Relaxed structures: amorphous As24Sb23Ge11.5Se30.3Te11.2

A learned potential made each cell by melting and quenching, and set its density. DFT then relaxed only the atoms.

A cell of the glass (As19Ge9Sb19Se24Te9), relaxed in r2SCAN-D3:
80
Lattice="13.4135 0 0 0 13.4135 0 0 0 13.4135" pbc="T T T"
Se 4.536 7.303 0.115
Se 1.795 10.201 0.578
Se 6.983 4.586 0.688
Sb 9.563 1.97 1.044
Ge 6.732 6.952 1.006
Sb 10.085 11.096 1.064
Te 11.654 0.073 1.33
Sb 5.866 1.082 1.285
Te 0.235 3.472 1.48
As 5.658 10.619 1.465
Ge 3.763 9.037 1.554
Sb 12.99 6.443 2.004
Sb 2.721 4.627 2.324
Sb 10.19 5.795 2.262
As 4.602 12.551 2.577
Se 12.202 9.147 2.819
As 4.633 2.84 2.906
Ge 0.958 9.989 2.976
Se 10.438 3.336 3.103
As 1.924 0.475 3.355
Se 6.654 7.275 3.368
Ge 6.715 9.675 3.462
Se 2.643 8.338 3.554
Te 8.978 10.896 3.771
As 7.695 1.139 4.017
Sb 0.213 2.409 4.332
Sb 7.336 3.867 4.389
As 1.21 11.874 4.7
As 5.639 13.285 4.732
As 3.741 1.516 4.771
Se 1.872 4.419 4.756
Sb 9.596 6.443 5.027
Te 12.138 12.641 5.092
Se 5.477 9.734 5.511
Sb 11.173 8.778 5.75
Se 9.158 0.906 6.004
Se 5.44 4.27 6.144
Se 11.203 4.69 6.126
Ge 9.19 3.345 6.277
Te 0.105 7.409 6.345
Sb 7.082 11.24 6.885
As 3.501 12.031 7.036
Se 1.282 1.959 7.116
Te 3.367 6.839 7.319
Sb 11.116 11.653 7.634
Ge 5.713 5.836 7.916
As 1.394 13.039 7.897
Se 5.672 1.402 8.023
Se 7.736 7.08 8.009
Sb 12.293 2.381 8.231
Sb 11.757 7.837 8.528
Se 8.906 3.571 8.647
Sb 2.852 9.876 8.619
As 5.346 12.499 8.64
Ge 7.15 9.325 8.694
As 13.13 10.133 8.65
Sb 8.052 1.19 9.084
Se 11.565 0.18 9.38
Sb 1.756 5.867 9.429
As 3.433 3.778 9.928
As 2.403 0.237 10.022
Se 5.164 9.365 9.965
Se 5.536 4.953 10.12
Te 9.135 10.061 10.228
Te 0.019 3.261 10.658
As 2.371 11.353 10.872
As 13.312 10.935 11.002
Se 2.48 7.742 11.166
As 0.563 0.857 11.549
Se 7.742 1.934 11.644
Sb 8.354 4.462 11.836
Sb 4.641 0.963 12.091
Ge 0.571 8.811 12.107
Ge 7.204 10.01 12.258
As 3.657 3.409 12.391
Te 12.19 7.097 12.76
Se 10.625 3.761 12.877
As 2.261 1.535 13.211
Se 8.492 8.114 13.39
Se 8.053 12.171 13.374

A cell of the glass (As20Ge9Sb18Se25Te9), relaxed in r2SCAN-D3:
81
Lattice="13.461 0 0 0 13.461 0 0 0 13.461" pbc="T T T"
Sb 8.106 2.293 0.04
As 6.919 10.75 0.085
As 8.927 12.246 0.129
Se 11.264 1.235 0.158
Se 11.943 9.2 0.299
Se 8.019 8.844 1.088
As 11.576 5.603 1.448
Ge 12.654 11.151 1.486
Se 6.395 5.085 1.8
Sb 3.835 5.594 1.937
As 8.257 0.265 2.022
As 4.078 8.253 2.14
Ge 6.419 12.118 2.09
Se 4.119 12.782 2.068
Ge 12.112 7.883 2.322
As 1.121 7.982 2.617
Sb 0.118 4.361 2.682
Te 0.895 0.4 2.824
Ge 6.429 8.698 2.83
As 1.11 10.446 2.924
Se 10.809 11.661 2.926
Sb 4.641 1.652 3.048
Te 9.698 4.586 3.01
Sb 11.977 1.884 3.16
Se 6.656 10.759 4.012
Ge 6.327 5.311 4.173
Sb 10.898 9.403 4.239
As 2.28 1.986 4.329
Se 3.954 5.158 4.532
Se 7.195 7.445 4.69
As 13.322 10.245 5.045
Se 13.142 5.269 5.106
Se 7.637 3.832 5.346
Sb 10.605 6.029 5.278
Sb 1.31 7.985 5.343
Te 5.864 0.478 5.352
Te 9.715 1.053 5.999
As 12.262 1.862 5.999
Sb 2.683 0.014 6.127
Te 3.717 9.461 6.053
Se 0.044 13.393 6.62
Sb 5.32 2.784 6.913
Se 8.962 8.385 7.423
Se 10.922 11.368 7.448
As 10.3 4.703 7.629
Sb 0.293 3.274 7.944
Se 7.044 12.172 7.881
Se 3.387 1.345 8.22
Sb 12.645 5.919 8.276
Te 0.613 9.938 8.455
Sb 9.43 13.161 8.516
Sb 6.968 9.7 8.604
Se 6.654 6.088 8.699
Se 2.952 6.375 8.69
Se 6.967 2.232 8.823
Sb 3.241 9.021 8.767
Ge 9.022 6.321 8.944
Ge 10.725 9.471 8.926
Se 12.287 1.925 9.647
As 6.423 4.176 10.188
Sb 1.057 13.231 10.248
Te 8.723 10.142 10.748
Se 2.232 3.595 10.855
Se 12.561 5.895 10.886
As 12.171 12.109 10.946
As 8.749 4.044 10.978
Ge 2.938 5.909 11.037
As 0.069 9.985 11.077
Sb 10.188 7.423 11.215
As 8.038 0.26 11.772
Sb 11.882 3.34 11.845
Se 2.07 11.141 11.76
As 5.61 0.14 11.861
Se 5.012 6.221 12.222
Se 8.678 5.829 12.577
Te 1.636 7.434 12.676
As 1.534 0.709 12.752
As 0.946 3.146 12.833
Te 5.293 2.341 13.03
As 4.116 8.356 13.105
Ge 12.853 12.944 13.157

A cell of the glass (As19Ge9Sb19Se24Te9), relaxed in r2SCAN-D3:
80
Lattice="13.4135 0 0 0 13.4135 0 0 0 13.4135" pbc="T T T"
Sb 11.149 2.447 0.093
Se 1.139 9.773 0.395
As 0.053 1.19 0.675
As 10.612 5.534 0.662
Sb 4.878 7.237 0.871
Ge 5.379 1.318 1.005
As 12.506 7.129 0.972
As 2.869 4.138 1.149
As 8.672 7.11 1.185
Se 10.134 12.735 1.193
Se 7.108 4.256 1.393
Se 6.021 12.511 1.623
Sb 2.01 12.647 1.582
Ge 11.414 10.821 1.924
Se 6.35 8.903 2.342
Se 0.961 4.534 2.511
Ge 8.188 12.813 2.643
As 4.114 2.628 2.704
Ge 10.554 2.648 2.709
Ge 0.547 2.187 2.846
Se 10.669 5.012 3.058
Se 3.336 9.761 3.063
Se 13.275 11.734 3.287
Se 10.245 9.419 3.443
As 2.542 0.963 3.591
Te 8.186 1.795 3.645
Sb 0.926 9.377 3.934
As 4.123 5.887 4.054
Se 12.122 1.699 4.254
Ge 5.886 7.522 4.287
Sb 8.289 10.825 4.481
Se 7.76 6.164 4.72
Ge 6.009 4.474 5.027
Ge 4.026 10.395 5.309
Se 5.11 12.406 5.605
Te 9.978 12.493 5.976
Te 1.759 3.954 6.17
Sb 12.005 6.47 6.211
Se 5.554 8.798 6.274
Se 1.847 9.989 6.324
Te 10.607 4.053 6.412
Sb 3.278 6.334 6.576
Sb 4.671 2.458 6.689
Se 0.68 0.411 6.979
Se 10.043 7.914 7.232
Se 5.264 4.901 7.582
Se 7.054 1.816 7.769
Sb 8.794 5.807 8.132
Sb 2.95 12.526 8.175
Sb 10.224 1.62 8.32
Sb 9.209 11.096 8.273
As 0.113 6.612 8.357
As 12.476 13.297 8.515
As 11.832 10.863 8.758
Sb 1.007 4.169 8.944
Se 3.59 1.604 9.124
Te 5.393 11.153 9.068
Te 6.97 7.456 9.772
Se 1.355 9.547 9.904
Sb 6.031 1.06 10.05
Se 9.263 13.142 10.116
Se 2.857 5.363 10.157
Te 11.367 3.214 10.346
Sb 11.901 7.256 10.319
As 9.95 5.427 10.57
As 1.927 11.768 10.61
As 13.398 13.337 10.798
As 7.747 9.629 10.897
Sb 11.351 11.659 11.259
Se 6.245 3.383 11.357
As 4.332 8.088 11.797
Sb 5.375 10.55 11.832
Ge 1.916 8.418 11.977
Sb 0.445 6.18 12.203
Sb 1.614 2.733 12.606
Te 3.558 0.615 12.661
As 7.003 6.028 13.153
Te 9.048 9.262 13.187
As 7.311 2.389 13.282
As 12.156 9.402 13.35

A cell of the glass (As20Ge10Sb18Se25Te9), relaxed in r2SCAN-D3:
82
Lattice="13.5082 0 0 0 13.5082 0 0 0 13.5082" pbc="T T T"
Ge 5.137 7.499 0.091
Sb 10.24 13.448 0.306
As 12.638 1.208 0.359
Sb 12.348 4.567 0.352
Sb 2.89 1.433 0.492
Sb 8.113 4.516 0.627
Se 12.833 7.187 0.634
Sb 8.35 9.999 1.158
Ge 4.737 11.382 1.199
Se 3.492 6.499 1.495
Se 8.889 7.534 1.581
As 5.971 3.304 1.65
As 5.851 9.248 1.715
As 11.357 11.405 1.749
Sb 0.22 12.662 1.692
Te 6.555 13.298 1.766
Te 9.709 1.872 2.447
As 4.255 0.907 2.7
Se 13.187 4.265 2.839
Ge 4.965 5.219 2.826
Se 0.975 8.895 2.966
As 12.173 2.127 3.391
Sb 3.254 12.022 3.372
Sb 10.759 7.303 3.469
As 8.591 10.779 3.818
As 10.638 12.169 3.981
Se 3.346 4.231 4.231
As 6.573 6.528 4.204
Te 9.381 4.947 4.334
As 0.667 10.515 4.514
Sb 7.161 12.873 4.934
Te 1.722 1.175 5.036
Ge 4.308 2.108 5.055
Te 4.883 8.27 5.241
As 9.47 8.918 5.218
Sb 1.668 7.082 5.318
As 11.567 10.24 5.284
Se 4.891 11.864 5.448
Sb 11.505 3.509 5.559
As 6.344 4.858 6.048
Te 12.396 7.013 6.212
Se 1.683 9.468 6.497
Se 10.262 1.568 6.739
As 12.971 12.807 6.752
Ge 4.746 6.418 7.097
Sb 0.758 2.741 7.245
As 7.979 6.212 7.362
As 11.504 11.026 7.632
Se 2.515 6.156 7.745
Sb 1.954 12.549 7.725
Te 7.903 12.537 7.903
As 12.188 1.145 8.145
Se 9.096 4.431 8.45
Sb 12.978 8.849 8.361
Sb 7.072 9.596 8.549
Se 4.593 10.228 8.792
Se 2.18 1.327 8.95
Se 6.17 6.788 9.002
Sb 5.521 0.036 9.112
Se 10.407 8.108 9.231
Se 12.791 4.839 9.269
Se 5.851 2.632 9.417
Ge 10.672 5.724 9.649
Se 1.405 11.013 9.819
Ge 1.059 5.827 10.773
Se 7.465 9.726 11.093
Te 11.031 11.557 11.146
Ge 4.983 10.111 11.213
Ge 13.494 12.112 11.399
Te 0.353 1.178 11.567
Se 3.844 8.033 11.707
As 6.348 13.257 11.724
Ge 6.137 2.184 11.756
Se 10.165 5.773 11.926
As 0.031 7.885 11.927
Sb 10.947 8.318 11.995
Se 8.398 2.781 12.246
Sb 3.849 12.465 12.366
Se 6.679 6.06 12.538
Se 1.114 4.317 12.696
As 4.516 3.449 13.175
Se 1.002 11.08 13.341

A cell of the glass (As19Ge9Sb19Se24Te9), relaxed in r2SCAN-D3:
80
Lattice="13.4135 0 0 0 13.4135 0 0 0 13.4135" pbc="T T T"
Sb 0.748 2.186 0.032
As 11.848 0.918 0.052
As 7.284 13.35 0.304
Sb 10.192 10.64 0.463
Se 2.848 5.27 0.809
Se 2.121 0.145 0.913
Sb 4.919 6.896 1.151
As 2.922 8.562 1.683
Se 7.491 9.143 1.836
Sb 0.42 10.911 1.777
Sb 4.301 1.273 1.882
Te 9.392 6.229 2.056
Ge 12.213 13.101 2.13
As 4.047 10.633 2.378
As 0.148 3.292 2.477
Se 9.962 12.354 2.475
Sb 13.153 6.889 2.634
Se 12.274 9.329 3.142
Sb 10.861 3.938 3.167
Se 7.255 2.952 3.277
Te 3.065 3.168 3.433
Ge 7.52 5.345 3.597
Se 5.446 6.521 3.731
As 2.204 7.236 3.687
Se 12.87 1.369 3.769
As 2.183 11.293 3.821
Sb 6.1 9.846 3.979
Te 6.631 12.754 4.124
Se 12.121 5.69 4.705
As 2.947 0.145 4.786
Ge 1.905 9.224 5.127
Se 9.687 9.414 5.191
Ge 7.407 3.029 5.671
As 10.505 11.61 5.781
Se 8.283 5.241 5.882
Sb 2.394 5.079 6.085
Ge 8.354 12.76 6.108
As 4.769 12.852 6.167
Se 9.148 1.601 6.464
Se 5.262 2.748 6.634
Se 1.016 2.762 6.632
Se 3.799 9.106 6.577
Sb 0.961 13.391 6.725
Te 0.063 9.906 6.878
As 4.871 5.083 7.17
As 9.222 8.839 7.498
Se 6.922 9.65 7.626
Se 11.396 4.176 7.929
Ge 12.011 6.59 8.103
Te 1.337 6.433 8.307
As 10.13 11.048 8.266
As 7.711 11.823 8.323
As 2.907 12.676 8.354
Sb 2.339 10.027 8.577
Sb 0.627 3.272 9.177
Se 12.922 0.905 9.478
Se 3.225 2.529 9.514
As 4.259 4.688 9.569
Te 6.715 1.211 9.704
Se 8.228 5.049 9.715
Sb 10.16 3.113 9.951
Ge 6.344 3.659 10.436
Ge 12.044 6.691 10.709
Sb 1.887 13.303 10.775
Sb 6.456 8.162 11.005
Te 9.968 8.328 11.262
Se 4.326 11.944 11.433
Se 0.586 11.139 11.46
Sb 2.273 6.006 11.719
Se 3.836 8.083 11.688
Sb 11.658 12.288 11.762
Ge 5.607 0.436 11.949
Te 11.477 4.46 12.033
Se 0.264 7.706 12.149
As 8.311 11.68 12.224
Sb 8.323 6.249 12.25
As 4.362 2.381 12.851
As 6.378 3.743 12.915
Sb 6.25 10.161 13.129
Te 8.547 2.191 13.257

A cell of the glass (As18Ge9Sb18Se24Te9), relaxed in r2SCAN-D3:
78
Lattice="13.3062 0 0 0 13.3062 0 0 0 13.3062" pbc="T T T"
Sb 2.165 0.43 0.154
Se 7.801 0.969 0.222
Sb 11.795 1.059 0.49
Sb 8.893 8.823 0.581
Sb 1.757 4.303 1.152
Se 11.777 4.499 1.181
Se 4.341 4.706 1.239
Te 7.95 6.203 1.206
Te 11.525 8.451 1.528
Se 3.735 11.161 2.269
Te 2.286 7.918 2.363
Ge 9.918 5.183 2.597
As 4.568 6.551 2.795
Se 8.411 10.205 2.779
Se 9.051 3.004 2.989
As 1.031 5.776 3.31
Se 1.727 1.704 3.406
Se 0.263 11.255 3.684
Sb 5.68 11.64 4.005
As 7.674 8.249 4.063
Ge 2.472 10.188 4.16
Se 11.306 0.31 4.353
Ge 3.18 5.337 4.454
Ge 3.346 2.882 4.731
Se 5.595 2.041 4.76
Ge 10.69 5.997 4.837
As 5.512 9.1 4.819
Ge 10.305 2.407 4.971
Sb 0.523 0.074 5.13
Se 12.06 4.033 5.218
Se 12.021 7.877 5.189
Se 6.951 5.581 5.316
Sb 10.434 10.462 5.402
Te 3.901 11.997 6.279
As 8.779 8.507 6.392
Te 7.972 11.95 6.475
As 8.914 5.995 6.579
Se 3.417 6.244 6.601
Se 8.791 2.133 6.67
Ge 4.763 1.139 6.822
Se 2.793 2.452 7.018
Ge 5.473 4.956 7.286
Sb 6.509 9.663 7.287
Se 11.325 11.065 7.813
Se 13.031 2.184 8.157
Te 13.282 6.214 8.176
Sb 11.333 4.13 8.46
Sb 1.041 10.169 8.51
Sb 10.508 8.822 8.808
Se 6.405 6.662 8.852
As 5.882 1.416 9.041
Sb 7.868 3.475 9.282
Te 3.359 8.705 9.335
As 1.859 12.634 9.42
Sb 6.033 12.122 9.636
Sb 12.735 0.332 9.972
Se 8.448 9.522 10.212
As 8.627 12.003 10.317
Se 9.451 1.634 10.366
Sb 3.739 2.123 10.375
Sb 1.044 4.814 10.423
Te 12.914 9.048 10.682
As 5.255 5.727 10.773
As 11.851 4.16 11.112
Se 10.705 6.276 11.403
Se 6.9 4.183 11.604
As 2.147 11.775 11.684
As 0.355 1.823 12.004
Sb 2.985 8.784 12.073
As 5.314 12.057 12.207
Te 5.646 7.878 12.399
As 4.688 1.182 12.639
As 1.283 6.333 12.636
As 9.601 2.299 12.712
As 7.814 12.008 12.734
Se 11.137 12.02 12.847
Sb 0.072 10.715 12.975
Ge 12.176 6.516 13.255
